Relaxed surfaces of NbTi3Ir2 (P4/mmm)

Miller indices refer to the conventional cell with roughly a = 3.1 Å, c = 9.5 Å. A slab's termination, or an adsorbate's site, needn't be the most stable one. Unless it was free, the lattice is the bulk crystal's, which may come from another functional.

A (103) slab (10 Ir, 5 Nb and 15 Ti atoms), relaxed in r2SCAN:
30
Lattice="3.1308 0 0 0 13.3872 0 0 0 23.8221" pbc="T T F"
Ti 0 5.412 7.331
Nb 1.565 7.973 7.328
Ti 0 1.142 7.406
Ti 0 10.283 7.475
Ir 1.565 3.299 7.622
Ir 1.565 12.401 7.739
Ti 0 3.372 9.631
Nb 1.565 5.732 9.59
Ti 0 8.022 9.634
Ir 1.565 1.14 9.726
Ir 1.565 10.157 9.724
Ti 0 12.394 9.725
Ti 0 1.199 11.934
Nb 1.565 3.503 11.911
Ti 0 5.806 11.888
Ir 1.565 8.046 11.893
Ti 0 10.196 11.911
Ir 1.565 12.347 11.929
Ir 1.565 5.865 14.096
Ti 0 7.998 14.097
Ir 1.565 10.235 14.098
Nb 1.565 1.273 14.232
Ti 0 3.633 14.191
Ti 0 12.37 14.188
Ir 1.565 7.991 16.083
Ir 1.565 3.706 16.2
Ti 0 10.11 16.347
Ti 0 5.863 16.416
Ti 0 1.593 16.491
Nb 1.565 12.419 16.494

A (110) slab (10 Ir, 5 Nb and 15 Ti atoms), relaxed in r2SCAN:
30
Lattice="4.4277 0 0 0 9.5393 0 0 0 23.6353" pbc="T T F"
Ti 2.214 4.77 7.298
Ti 2.214 1.85 7.361
Ti 2.214 7.689 7.361
Nb 0 0 7.477
Ir 0 3.257 7.61
Ir 0 6.283 7.61
Nb 2.214 0 9.468
Ti 0 1.679 9.606
Ir 2.214 3.262 9.622
Ti 0 4.77 9.609
Ir 2.214 6.277 9.622
Ti 0 7.86 9.606
Nb 0 0 11.818
Ti 2.214 1.651 11.818
Ir 0 3.249 11.818
Ti 2.214 4.77 11.818
Ir 0 6.291 11.818
Ti 2.214 7.888 11.818
Ti 0 1.679 14.029
Ir 2.214 3.262 14.014
Ti 0 4.77 14.026
Ir 2.214 6.277 14.014
Ti 0 7.86 14.029
Nb 2.214 0 14.167
Ir 0 3.257 16.026
Ir 0 6.283 16.026
Nb 0 0 16.158
Ti 2.214 1.85 16.275
Ti 2.214 4.77 16.337
Ti 2.214 7.689 16.275

A (213) slab (18 Ir, 9 Nb and 27 Ti atoms), relaxed in r2SCAN:
54
Lattice="7.0007 0 0 -1.4001 10.4231 0 0 0 25.0993" pbc="T T F"
Ti 2.676 4.101 7.385
Nb 0.434 1.932 7.473
Ti -0.094 7.187 7.547
Ti 4.05 10.322 7.57
Ir 4.866 5.455 7.676
Ir 1.954 8.77 7.73
Nb 4.887 2.463 8.474
Ti -0.077 4.354 8.625
Ti 4.087 7.648 8.614
Ti 2.718 0.621 8.653
Ir 1.932 5.997 8.763
Ir -0.868 9.374 8.803
Nb 2.102 3.057 9.825
Ti 4.183 4.917 9.948
Ti -0.056 1.289 9.99
Ti 1.384 8.33 10.006
Ir -0.726 6.699 10.052
Ir 3.498 10.043 10.06
Ti 4.192 1.859 11.237
Ti 1.365 5.454 11.244
Ir 2.102 0.137 11.271
Nb 6.254 3.668 11.259
Ir 3.499 7.216 11.262
Ti 5.586 8.87 11.277
Ti 1.401 2.446 12.506
Nb 3.5 4.232 12.55
Ir 0.7 7.766 12.546
Ti 2.8 9.443 12.55
Ir 6.3 0.698 12.554
Ti 5.6 6.017 12.594
Ir 3.501 1.247 13.837
Nb 0.747 4.795 13.84
Ir 4.899 8.326 13.829
Ti 0.015 10.017 13.822
Ti 5.636 3.01 13.855
Ti 2.809 6.605 13.862
Ir 0.726 1.765 15.048
Ir 2.103 8.844 15.039
Ti 5.617 0.134 15.094
Ti 0.056 7.175 15.11
Ti 2.818 3.547 15.151
Nb 4.899 5.407 15.274
Ir 5.069 2.466 16.336
Ir -0.532 9.513 16.297
Ti 4.282 7.843 16.447
Ti 2.913 0.815 16.485
Ti 0.077 4.11 16.474
Nb 2.114 6.001 16.625
Ir 2.135 3.008 17.423
Ir 3.647 10.117 17.369
Ti 1.55 8.565 17.529
Ti 0.094 1.277 17.553
Nb -0.434 6.532 17.626
Ti 4.325 4.363 17.714

A (116) slab (16 Ir, 8 Nb and 24 Ti atoms), relaxed in r2SCAN:
48
Lattice="4.4277 0 0 0 16.3534 0 0 0 23.9566" pbc="T T F"
Ti 0 4.209 7.285
Nb 0 7.232 7.511
Ti 0 10.12 7.641
Ti 0 15.34 7.599
Ir 0 1.722 7.685
Ir 0 12.738 7.815
Ti 2.214 2.599 8.489
Nb 2.214 5.571 8.533
Ti 2.214 13.598 8.656
Ti 2.214 8.336 8.76
Ir 2.214 16.157 8.766
Ir 2.214 10.875 8.902
Nb 0 3.768 9.928
Ti 0 0.933 9.979
Ti 0 6.529 10.06
Ir 0 9.205 10.096
Ti 0 11.938 10.061
Ir 0 14.603 10.111
Nb 2.214 1.972 11.277
Ti 2.214 4.769 11.31
Ti 2.214 10.152 11.328
Ir 2.214 12.801 11.34
Ti 2.214 15.496 11.318
Ir 2.214 7.478 11.352
Ti 0 2.996 12.639
Ir 0 5.69 12.616
Ti 0 8.339 12.628
Ir 0 11.013 12.604
Ti 0 13.723 12.647
Nb 0 0.166 12.679
Ir 2.214 3.889 13.846
Ti 2.214 6.553 13.896
Ir 2.214 9.287 13.861
Ti 2.214 11.963 13.897
Ti 2.214 1.205 13.977
Nb 2.214 14.723 14.029
Ir 0 7.616 15.055
Ir 0 2.334 15.191
Ti 0 10.155 15.197
Ti 0 4.893 15.301
Nb 0 12.921 15.423
Ti 0 15.892 15.468
Ir 2.214 5.754 16.142
Ir 2.214 0.416 16.272
Ti 2.214 8.372 16.315
Ti 2.214 3.152 16.358
Nb 2.214 11.259 16.446
Ti 2.214 14.283 16.672

A (212) slab (32 Ir, 16 Nb and 48 Ti atoms), relaxed in r2SCAN:
96
Lattice="10.0399 0 0 -1.9526 13.8646 0 0 0 25.5277" pbc="T T F"
Nb 0.119 1.071 7.564
Ti 1.888 5.924 7.661
Ti 0.757 12.864 7.703
Ti 5.526 2.248 8.136
Ir 3.499 4 8.118
Ir 2.511 10.989 8.12
Ti 4.496 9.22 8.164
Ir 7.432 0.523 8.547
Nb 0.386 3.56 8.626
Ti 8.257 5.559 8.581
Ir 6.363 7.42 8.581
Nb -0.569 10.663 8.648
Ti 7.346 12.479 8.571
Ti 2.561 1.822 8.865
Ti 1.587 8.827 8.917
Ir 4.471 0.057 9.195
Ir 3.443 7.023 9.208
Ti 5.423 5.127 9.262
Ti 4.512 12.078 9.258
Ir 7.356 3.357 9.645
Ir 6.39 10.273 9.656
Ti 8.395 8.36 9.798
Nb 0.447 6.442 9.893
Ti 9.323 1.409 9.985
Nb -0.533 13.385 9.959
Ti 2.537 4.636 10.275
Ti 1.609 11.566 10.316
Ir 4.584 2.792 10.549
Ir 3.61 9.743 10.569
Ti 6.481 0.936 10.75
Ti 5.52 7.877 10.751
Ir 7.499 6.018 10.997
Ir 6.498 12.916 11.041
Ti 9.434 4.2 11.175
Ti 8.46 11.11 11.184
Nb 1.463 2.37 11.421
Nb 0.479 9.307 11.377
Ti 3.523 0.522 11.593
Ti 2.535 7.468 11.61
Ir 4.563 5.606 11.82
Ir 3.605 12.525 11.84
Ti 6.497 3.767 12.048
Ti 5.519 10.682 12.082
Ir 7.454 8.824 12.304
Ir 8.416 1.898 12.376
Ti 0.378 0.048 12.538
Ti -0.596 6.994 12.483
Nb 1.455 5.156 12.75
Nb 0.497 12.086 12.777
Ti 3.527 3.33 12.99
Ti 2.549 10.249 13.045
Ir 5.53 1.48 13.152
Ir 4.539 8.419 13.224
Ti 6.473 6.56 13.446
Ti 5.496 13.476 13.48
Ir 8.387 4.717 13.688
Ir 7.43 11.636 13.708
Ti 0.382 2.856 13.935
Ti -0.582 9.775 13.917
Nb 2.442 1.008 14.107
Nb 1.473 7.936 14.15
Ti 3.532 6.133 14.343
Ti 2.558 13.042 14.352
Ir 5.494 4.327 14.487
Ir 4.494 11.224 14.53
Ti 7.464 2.442 14.777
Ti 6.473 9.365 14.776
Ir 9.361 0.586 14.979
Ir 8.383 7.499 14.958
Ti 0.343 5.677 15.212
Ti -0.584 12.606 15.253
Ti 4.622 1.968 15.543
Nb 2.485 3.857 15.568
Nb 1.505 10.8 15.635
Ti 3.598 8.883 15.729
Ir 6.59 0.021 15.883
Ir 5.602 6.97 15.871
Ir 9.475 3.321 16.333
Ti 7.48 5.164 16.27
Ir 8.549 10.22 16.319
Ti 6.57 12.115 16.266
Ti 0.366 8.416 16.611
Ti 1.344 1.556 16.663
Nb 2.521 6.579 16.88
Ir 5.629 9.823 16.946
Ti 3.736 11.683 16.947
Nb 1.567 13.682 16.902
Ir 6.513 2.855 16.981
Ti 4.646 4.763 16.957
Ti 8.419 1.13 17.392
Ir -0.559 6.254 17.408
Ti 7.496 8.022 17.364
Ir -1.546 13.243 17.41
Ti 1.195 4.378 17.824
Ti 0.064 11.319 17.866
Nb 3.787 2.307 17.963

A (102) slab (20 Ir, 10 Nb and 30 Ti atoms), relaxed in r2SCAN:
60
Lattice="3.1308 0 0 0 22.8216 0 0 0 27.8666" pbc="T T F"
Ti 0 19.274 7.64
Nb 1.565 21.901 7.579
Ti 0 7.858 7.737
Ir 1.565 6.048 8.438
Ir 1.565 17.448 8.462
Ti 0 3.902 8.596
Ti 0 15.291 8.65
Ir 1.565 1.9 9.299
Ir 1.565 13.304 9.393
Ti 0 11.191 9.462
Ti 0 22.637 9.63
Nb 1.565 8.882 9.822
Nb 1.565 20.285 9.817
Ti 0 6.56 10.418
Ti 0 17.949 10.431
Ir 1.565 4.358 10.86
Ir 1.565 15.783 10.93
Ti 0 2.281 11.325
Ti 0 13.673 11.358
Ir 1.565 0.094 11.838
Ir 1.565 11.509 11.765
Ti 0 9.389 12.135
Ti 0 20.776 12.189
Nb 1.565 7.136 12.593
Nb 1.565 18.553 12.609
Ti 0 4.859 13.035
Ti 0 16.27 13.074
Ir 1.565 2.67 13.48
Ir 1.565 14.064 13.52
Ti 0 0.551 13.933
Ti 0 11.962 13.933
Ir 1.565 9.86 14.347
Ir 1.565 21.254 14.386
Ti 0 7.654 14.792
Ti 0 19.066 14.832
Nb 1.565 5.372 15.258
Nb 1.565 16.788 15.274
Ti 0 3.148 15.678
Ti 0 14.535 15.732
Ir 1.565 1.009 16.029
Ir 1.565 12.415 16.101
Ti 0 10.251 16.509
Ti 0 21.644 16.541
Ir 1.565 8.141 16.937
Ir 1.565 19.566 17.007
Ti 0 5.975 17.435
Ti 0 17.364 17.449
Nb 1.565 3.639 18.05
Nb 1.565 15.042 18.044
Ti 0 1.287 18.236
Ti 0 12.733 18.405
Ir 1.565 10.62 18.474
Ir 1.565 22.024 18.568
Ti 0 8.633 19.217
Ti 0 20.022 19.271
Ir 1.565 6.476 19.404
Ir 1.565 17.876 19.429
Ti 0 16.066 20.13
Ti 0 4.65 20.227
Nb 1.565 2.023 20.287

A (322) slab (26 Ir, 13 Nb and 39 Ti atoms), relaxed in r2SCAN with the first 30 atoms held:
78
Lattice="10.0399 0 0 2.9289 10.9017 0 0 0 25.7572" pbc="T T F"
Nb 10.528 5.713 10.807
Ti 9.432 8.255 10.936
Ir 8.403 10.78 11.077
Ti 4.532 2.379 11.234
Ir 3.589 4.88 11.392
Ti 2.56 7.404 11.533
Nb 11.504 9.947 11.661
Ti 7.48 1.587 11.79
Ir 6.45 4.111 11.931
Ti 5.508 6.612 12.089
Ir 4.566 9.113 12.246
Ti 0.607 0.736 12.387
Nb 9.552 3.278 12.516
Ti 8.456 5.82 12.644
Ir 7.427 8.345 12.785
Ti 6.484 10.846 12.943
Ir 2.613 2.445 13.1
Ti 1.584 4.969 13.241
Nb 10.528 7.511 13.37
Ti 9.432 10.054 13.499
Ir 5.474 1.676 13.64
Ti 4.532 4.177 13.797
Ir 3.589 6.678 13.955
Ti 2.56 9.203 14.096
Nb 8.575 0.843 14.224
Ti 7.48 3.385 14.353
Ir 6.45 5.91 14.494
Ti 5.508 8.411 14.651
Ir 1.637 0.01 14.809
Ti 10.647 2.534 14.95
Nb 12.771 10.208 7.552
Ti 8.253 2.324 7.658
Ti 6.439 7.282 7.879
Ir 7.583 4.847 7.952
Ti 1.698 1.262 8.158
Ir 5.493 9.692 8.24
Nb 10.511 3.873 8.366
Ti 9.346 6.519 8.363
Ti 4.547 0.522 8.605
Ir 8.361 8.876 8.723
Ir 3.528 2.972 9.031
Ti 2.681 5.527 9.006
Nb 11.624 8.183 8.952
Ti 10.345 10.611 9.109
Ti 5.493 4.699 9.345
Ir 6.497 2.197 9.418
Ir 4.586 7.155 9.726
Nb 9.553 1.421 9.805
Ti 3.618 9.749 9.924
Ti 8.424 4.021 10.13
Ir 7.413 6.503 10.284
Ti 6.499 9.018 10.393
Ir 2.605 0.64 10.574
Ti 1.578 3.146 10.686
Nb 9.514 5.075 15.171
Ti 8.463 7.668 15.218
Ir 7.472 10.161 15.303
Ti 3.565 1.766 15.494
Ir 2.633 4.274 15.607
Ti 11.648 6.779 15.763
Ti 6.442 1.042 16.093
Nb 10.528 9.364 16.084
Ir 5.474 3.626 16.17
Ir 3.549 8.61 16.455
Ti 4.536 6.089 16.567
Ti 9.752 0.169 16.699
Nb 8.546 2.775 16.737
Ti 7.33 5.3 16.894
Ir 6.515 7.842 16.859
Ir 1.628 1.91 17.149
Ti 5.466 10.272 17.274
Ir 4.418 1.108 17.645
Ti 10.696 4.259 17.551
Nb 9.591 7.022 17.582
Ti 8.287 9.585 17.708
Ir 2.446 5.9 17.935
Ti 3.566 3.525 17.998
Ti 11.935 8.342 18.255

A (212) slab (16 Ir, 8 Nb and 24 Ti atoms), relaxed in r2SCAN with the first 18 atoms held:
48
Lattice="7.0007 0 0 1.4001 9.9418 0 0 0 25.3254" pbc="T T F"
Ti 7.001 6.548 10.749
Ir 2.1 8.19 10.996
Ti 4.2 9.92 11.218
Nb 4.901 1.775 11.42
Ti 7.001 3.571 11.623
Ir 2.1 5.301 11.844
Ti 4.2 6.943 12.092
Ir 6.301 8.585 12.34
Ti 7.001 0.373 12.562
Nb 2.1 2.169 12.764
Ti 4.2 3.966 12.966
Ir 6.301 5.695 13.188
Ti 1.4 7.337 13.436
Ir 3.5 8.979 13.683
Ti 4.2 0.767 13.905
Nb 6.301 2.563 14.107
Ti 1.4 4.36 14.31
Ir 3.5 6.09 14.531
Nb 6.006 0.237 7.573
Ti 1.357 2.64 7.669
Ir 3.513 4.022 8.103
Ti 5.557 5.786 8.145
Ir 7.557 7.447 8.546
Ti 2.73 8.999 8.549
Nb 3.55 0.889 8.651
Ti 5.55 2.796 8.868
Ir 7.58 4.436 9.204
Ti 2.704 6.12 9.243
Ir 4.745 7.741 9.673
Nb 0.702 1.335 9.898
Ti 6.933 9.442 9.978
Ti 2.802 3.187 10.281
Ir 4.899 4.929 10.562
Ti 5.618 7.722 14.794
Ir 7.727 9.351 14.969
Ti 1.421 1.173 15.199
Nb 3.518 3.025 15.566
Ti 5.685 4.834 15.69
Ir 7.877 6.521 15.862
Ti 2.904 8.177 16.27
Ir 5.037 9.907 16.316
Ti 5.643 1.543 16.597
Nb 0.826 3.415 16.821
Ti 2.944 5.332 16.924
Ir 5.043 6.947 16.969
Ir 0.629 0.321 17.38
Ti 7.062 8.524 17.38
Ti 2.707 1.703 17.821

A (117) slab (36 Ir, 18 Nb and 54 Ti atoms), relaxed in r2SCAN:
108
Lattice="4.4277 0 0 0 36.3949 0 0 0 25.2246" pbc="T T F"
Nb 0 34.168 7.571
Ti 0 0.769 7.772
Ti 2.214 19.156 7.843
Ir 0 3.398 8.11
Ti 0 6.03 8.107
Ti 2.214 24.27 8.114
Ti 2.214 29.526 8.089
Ti 0 11.336 8.202
Ir 2.214 21.658 8.159
Ir 0 8.789 8.38
Ir 2.214 27.007 8.384
Nb 0 14.343 8.523
Nb 2.214 32.545 8.456
Ti 2.214 35.309 8.751
Ti 0 17.043 8.886
Ti 2.214 4.209 9.017
Ir 2.214 1.457 9.052
Ir 0 19.646 9.091
Ti 0 22.444 9.063
Ti 2.214 9.593 9.246
Ir 2.214 6.763 9.317
Ir 0 25.003 9.321
Ti 0 27.843 9.255
Nb 0 30.824 9.409
Nb 2.214 12.566 9.508
Ti 2.214 15.338 9.898
Ti 0 33.49 10.08
Ir 2.214 17.96 10.178
Ir 0 36.12 10.158
Ti 0 2.473 10.293
Ti 2.214 20.697 10.358
Ir 0 5.119 10.55
Ti 0 7.818 10.597
Ir 2.214 23.357 10.56
Ti 2.214 26.066 10.61
Nb 2.214 28.92 10.737
Nb 0 10.651 10.775
Ti 0 13.411 11.023
Ti 2.214 31.613 11.072
Ir 0 16.123 11.289
Ir 2.214 34.327 11.334
Ti 2.214 0.609 11.435
Ti 0 18.819 11.498
Ir 2.214 3.248 11.653
Ir 0 21.447 11.676
Ti 2.214 5.933 11.814
Ti 0 24.165 11.815
Nb 2.214 8.755 11.98
Nb 0 26.991 11.987
Ti 2.214 11.551 12.197
Ti 0 29.776 12.19
Ir 2.214 14.26 12.388
Ir 0 32.45 12.477
Ti 2.214 16.927 12.612
Ti 0 35.125 12.612
Ir 0 1.404 12.747
Ir 2.214 19.595 12.837
Ti 0 4.078 13.035
Ti 2.214 22.304 13.028
Nb 0 6.863 13.237
Nb 2.214 25.099 13.245
Ti 0 9.689 13.41
Ti 2.214 27.922 13.411
Ir 0 12.408 13.548
Ir 2.214 30.606 13.572
Ti 0 15.036 13.726
Ti 2.214 33.245 13.789
Ir 0 17.731 13.935
Ir 2.214 35.922 13.891
Ti 2.214 2.242 14.153
Ti 0 20.443 14.201
Nb 0 23.203 14.45
Nb 2.214 4.934 14.488
Ti 2.214 7.789 14.614
Ti 0 26.037 14.627
Ir 2.214 10.498 14.664
Ir 0 28.736 14.675
Ti 2.214 13.158 14.866
Ti 0 31.381 14.932
Ir 2.214 15.894 15.047
Ti 0 0.365 15.144
Ir 0 34.129 15.066
Ti 2.214 18.517 15.327
Nb 2.214 21.289 15.717
Nb 0 3.03 15.815
Ir 0 8.851 15.903
Ir 2.214 27.092 15.908
Ti 0 6.012 15.969
Ti 2.214 24.261 15.978
Ir 0 14.209 16.134
Ti 0 11.411 16.162
Ti 2.214 29.646 16.208
Ir 2.214 32.398 16.172
Ti 0 16.812 16.339
Ti 2.214 34.94 16.474
Nb 0 19.511 16.701
Nb 2.214 1.309 16.769
Ir 2.214 6.847 16.84
Ir 0 25.065 16.845
Ti 0 22.519 17.022
Ti 2.214 4.329 17.135
Ti 2.214 9.585 17.11
Ir 2.214 12.196 17.065
Ti 0 27.824 17.117
Ir 0 30.456 17.115
Ti 2.214 14.699 17.381
Ti 0 33.085 17.453
Nb 0 36.081 17.653

A (104) slab (24 Ir, 12 Nb and 36 Ti atoms), relaxed in r2SCAN:
72
Lattice="3.1308 0 0 0 31.4853 0 0 0 26.1628" pbc="T T F"
Nb 1.565 30.125 7.584
Ti 0 1.048 7.831
Ti 0 16.9 7.926
Ti 0 20.957 8.159
Ir 1.565 18.818 8.302
Ti 0 25.033 8.308
Ir 1.565 3.114 8.424
Ti 0 5.287 8.431
Ir 1.565 23.07 8.597
Ti 0 9.482 8.921
Ir 1.565 7.352 8.967
Nb 1.565 27.764 9.001
Nb 1.565 11.979 9.163
Ti 0 14.214 9.66
Ti 0 30.053 9.756
Ir 1.565 0.654 10.029
Ir 1.565 16.353 9.976
Ti 0 18.612 10.344
Ti 0 2.888 10.385
Ir 1.565 20.743 10.464
Ti 0 22.981 10.633
Nb 1.565 25.402 10.706
Ir 1.565 4.953 10.755
Ti 0 7.172 10.987
Nb 1.565 9.507 11.208
Ti 0 27.618 11.424
Ti 0 11.768 11.479
Ir 1.565 13.965 11.834
Ir 1.565 29.759 11.896
Ti 0 0.433 12.189
Ti 0 16.126 12.159
Ir 1.565 18.257 12.477
Ir 1.565 2.533 12.584
Ti 0 20.533 12.679
Nb 1.565 22.846 12.885
Ti 0 4.705 13.001
Ti 0 25.089 13.162
Nb 1.565 6.948 13.278
Ti 0 9.261 13.483
Ir 1.565 27.261 13.579
Ir 1.565 11.537 13.686
Ti 0 13.668 14.004
Ti 0 29.361 13.974
Ir 1.565 0.035 14.267
Ir 1.565 15.829 14.329
Ti 0 2.176 14.738
Ti 0 18.026 14.684
Nb 1.565 20.287 14.955
Ti 0 22.622 15.176
Ir 1.565 24.841 15.407
Nb 1.565 4.392 15.457
Ti 0 6.813 15.529
Ir 1.565 9.051 15.699
Ti 0 11.182 15.819
Ti 0 26.906 15.777
Ir 1.565 29.139 16.134
Ir 1.565 13.441 16.187
Ti 0 31.226 16.407
Ti 0 15.58 16.503
Nb 1.565 17.815 16.999
Nb 1.565 2.03 17.162
Ti 0 20.312 17.242
Ir 1.565 22.442 17.196
Ir 1.565 6.724 17.566
Ti 0 24.507 17.732
Ir 1.565 26.68 17.739
Ti 0 4.761 17.855
Ir 1.565 10.976 17.86
Ti 0 8.837 18.004
Ti 0 12.894 18.236
Ti 0 28.746 18.331
Nb 1.565 31.154 18.579

A (114) slab (14 Ir, 7 Nb and 21 Ti atoms), relaxed in r2SCAN:
42
Lattice="4.4277 0 0 0 13.0159 0 0 0 25.7114" pbc="T T F"
Ti 2.214 9.762 7.747
Ir 0 3.134 7.785
Nb 2.214 7.008 8.009
Ti 0 0.392 8.156
Ti 2.214 4.039 8.41
Ir 0 10.846 8.772
Ir 2.214 1.438 9.076
Ti 0 8.283 9.082
Nb 0 5.526 9.258
Ti 2.214 11.993 9.589
Ti 0 2.728 10.136
Ir 2.214 9.326 10.226
Ir 0 0.071 10.721
Ti 2.214 6.697 10.671
Nb 2.214 4.016 11.167
Ti 0 10.506 11.3
Ti 2.214 1.25 11.77
Ir 0 7.869 11.79
Ti 0 5.196 12.25
Ir 2.214 11.572 12.326
Nb 0 2.473 12.856
Ti 2.214 8.981 12.856
Ir 2.214 6.389 13.386
Ti 0 12.766 13.461
Ti 2.214 3.696 13.942
Ir 0 10.093 13.922
Ti 0 7.456 14.411
Nb 2.214 0.929 14.544
Ir 0 4.875 14.99
Ti 2.214 11.265 15.04
Ir 2.214 8.635 15.485
Ti 0 2.217 15.576
Ti 2.214 5.969 16.122
Nb 0 12.435 16.453
Ir 2.214 3.508 16.636
Ti 0 9.679 16.629
Ir 0 7.116 16.94
Ti 2.214 0.906 17.301
Ti 0 4.553 17.555
Nb 2.214 10.954 17.703
Ir 0 1.812 17.927
Ti 2.214 8.199 17.965

A (214) slab (36 Ir, 18 Nb and 54 Ti atoms), relaxed in r2SCAN:
108
Lattice="11.4108 0 0 -3.4361 13.5733 0 0 0 25.6469" pbc="T T F"
Ti 3.587 2.323 7.586
Ti 3.985 12.611 7.625
Ir 3.171 7.56 7.785
Ti 1.619 9.393 7.755
Ir 5.418 0.554 7.933
Nb -0.895 10.898 8.052
Nb 1.201 4.173 8.334
Ti 8.118 12.252 8.342
Ti 9.828 5.51 8.376
Ti 7.53 1.921 8.546
Ti 3.819 5.24 8.64
Ti 5.752 8.706 8.636
Ir 9.487 0.193 8.657
Ir 7.841 7.147 8.696
Ir 5.36 3.273 8.926
Nb 0.953 6.707 8.997
Ir 3.592 10.419 8.971
Ti 1.388 11.921 9.021
Nb -0.891 13.507 9.007
Ti 0.219 1.517 9.337
Ti -1.465 8.364 9.349
Ti 7.29 4.814 9.611
Ir 9.488 3.214 9.692
Ir 7.824 10.032 9.732
Ti 5.727 11.552 9.809
Ir 5.316 6.61 10.119
Ti 3.149 8.082 10.14
Ir 3.607 13.191 10.144
Ti 4.846 1.15 10.249
Nb 2.56 2.824 10.154
Nb 0.814 9.572 10.326
Ti -1.385 11.254 10.649
Ti 0.167 4.386 10.659
Ir 9.601 6.043 10.838
Ir 7.889 12.873 10.867
Ti 9.131 0.886 11.048
Ti 7.462 7.671 11.018
Ir 7.037 2.468 11.222
Ti 4.873 4.129 11.324
Nb 2.525 5.608 11.274
Ir 5.326 9.344 11.253
Ti 3.1 10.921 11.505
Nb 0.88 12.486 11.726
Ti 2.06 0.522 11.798
Ti 0.322 7.285 11.771
Ir -0.13 2.102 12.02
Ir -1.831 8.903 12.023
Ti 9.087 3.766 12.193
Ti 7.45 10.548 12.224
Ir 7.023 5.367 12.364
Ir 5.326 12.19 12.422
Ti 4.796 7.025 12.603
Ti 6.545 0.209 12.72
Nb 4.295 1.809 12.823
Nb 2.577 8.596 12.823
Ti 2.045 3.41 12.927
Ti 0.358 10.167 13.044
Ir -0.172 5.002 13.224
Ir -1.869 11.825 13.283
Ti 9.115 6.644 13.423
Ti 7.478 13.426 13.454
Ir 8.72 1.517 13.626
Ir 6.985 8.289 13.624
Ti 6.53 3.096 13.849
Nb 4.274 4.706 13.921
Ti 4.832 9.908 13.876
Ti 2.054 6.271 14.142
Ti 0.281 13.063 14.323
Ir 1.553 1.151 14.424
Ir -0.172 7.848 14.394
Nb 2.629 11.585 14.372
Ti -0.541 2.733 14.599
Ti -2.308 9.521 14.629
Ir 8.676 4.32 14.78
Ir 6.964 11.149 14.809
Ti 6.539 5.938 14.998
Ti 4.987 12.806 14.988
Nb 4.34 7.621 15.321
Ti 3.744 2.469 15.398
Nb 6.03 0.795 15.493
Ir 1.547 4.002 15.503
Ti 2.005 9.111 15.507
Ir -0.162 10.582 15.528
Ti -0.573 5.641 15.838
Ir 8.741 7.16 15.915
Ir 10.513 0.405 15.955
Ti -2.136 12.378 16.036
Ti 8.372 2.102 16.309
Ti 6.619 8.829 16.298
Nb 6.045 3.685 16.64
Ti 3.766 5.271 16.626
Nb 4.201 10.485 16.649
Ir 3.23 0.346 16.721
Ir 1.562 6.774 16.676
Ir 10.514 3.426 16.99
Ti -0.598 8.486 17.011
Ir 8.724 10.046 16.951
Ti 1.335 11.952 17.007
Ti 1.06 1.698 17.101
Ti 8.447 4.94 17.305
Ti 6.737 11.682 17.271
Nb 3.953 13.019 17.313
Nb 6.049 6.295 17.595
Ir 3.172 3.065 17.714
Ti 3.535 7.799 17.891
Ir 1.983 9.632 17.862
Ti 1.169 4.581 18.022
Ti 5.003 1.296 18.061
